Relaxed crystal structures

Li5NI2 (Immm), relaxed in r2SCAN+rVV10:
{"group": "Immm", "cell": {"a": 4.058, "b": 6.409, "c": 12.29}, "sites": [["Li", "2a", 0, 0, 0], ["Li", "8l", 0, 0.2955, 0.3874], ["N", "2b", 0, 0.5, 0.5], ["I", "4j", 0.5, 0, 0.3299]]}

Li2ZrN2 (P-3m1), relaxed in r2SCAN+rVV10:
{"group": "P-3m1", "cell": {"a": 3.273, "c": 5.411}, "sites": [["Zr", "1a", 0, 0, 0], ["N", "2d", "1/3", "2/3", 0.2236], ["Li", "2d", "1/3", "2/3", 0.6152]]}

Li3FeN2 (Ibam), relaxed in r2SCAN+rVV10:
{"group": "Ibam", "cell": {"a": 4.815, "b": 9.55, "c": 4.745}, "sites": [["Fe", "4a", 0, 0, 0.25], ["Li", "4b", 0.5, 0, 0.25], ["Li", "8g", 0, 0.2593, 0.25], ["N", "8j", 0.2258, 0.1151, 0]]}

LiBeN (Pmn21), relaxed in r2SCAN+rVV10:
{"group": "Pmn2_1", "cell": {"a": 2.893, "b": 3.842, "c": 4.363}, "sites": [["Li", "2a", 0, 0.6149, 0.209], ["Be", "2a", 0, 0.9307, 0.6464], ["N", "2a", 0, 0.1566, -0.0278]]}

LiBeN (Pnma), relaxed in r2SCAN:
{"group": "Pnma", "cell": {"a": 7.907, "b": 2.899, "c": 4.526}, "sites": [["Li", "4c", 0.5725, 0.25, 0.1593], ["Be", "4c", 0.2158, 0.25, 0.7735], ["N", "4c", 0.3148, 0.25, 0.0992]]}

LiBeN (P-6m2), relaxed in r2SCAN+rVV10:
{"group": "P-6m2", "cell": {"a": 3.623, "c": 3.012}, "sites": [["N", "1a", 0, 0, 0], ["Be", "1b", 0, 0, 0.5], ["Li", "1c", "1/3", "2/3", 0]]}

LiBeN (P63mc), relaxed in r2SCAN+rVV10:
{"group": "P6_3mc", "cell": {"a": 2.872, "c": 6.862}, "sites": [["Be", "2a", 0, 0, 0.97], ["N", "2b", "1/3", "2/3", -0.0087], ["Li", "2b", "1/3", "2/3", 0.6852]]}

LiBeN (R3m), relaxed in r2SCAN+rVV10:
{"group": "R3m", "cell": {"a": 2.878, "c": 10.112}, "sites": [["N", "3a", 0, 0, 0], ["Be", "3a", 0, 0, 0.3166], ["Li", "3a", 0, 0, 0.7943]]}

Li4NCl (R-3m), relaxed in r2SCAN+rVV10:
{"group": "R-3m", "cell": {"a": 3.614, "c": 19.606}, "sites": [["N", "3a", 0, 0, 0], ["Cl", "3b", 0, 0, 0.5], ["Li", "6c", 0, 0, 0.0969], ["Li", "6c", 0, 0, 0.3447]]}
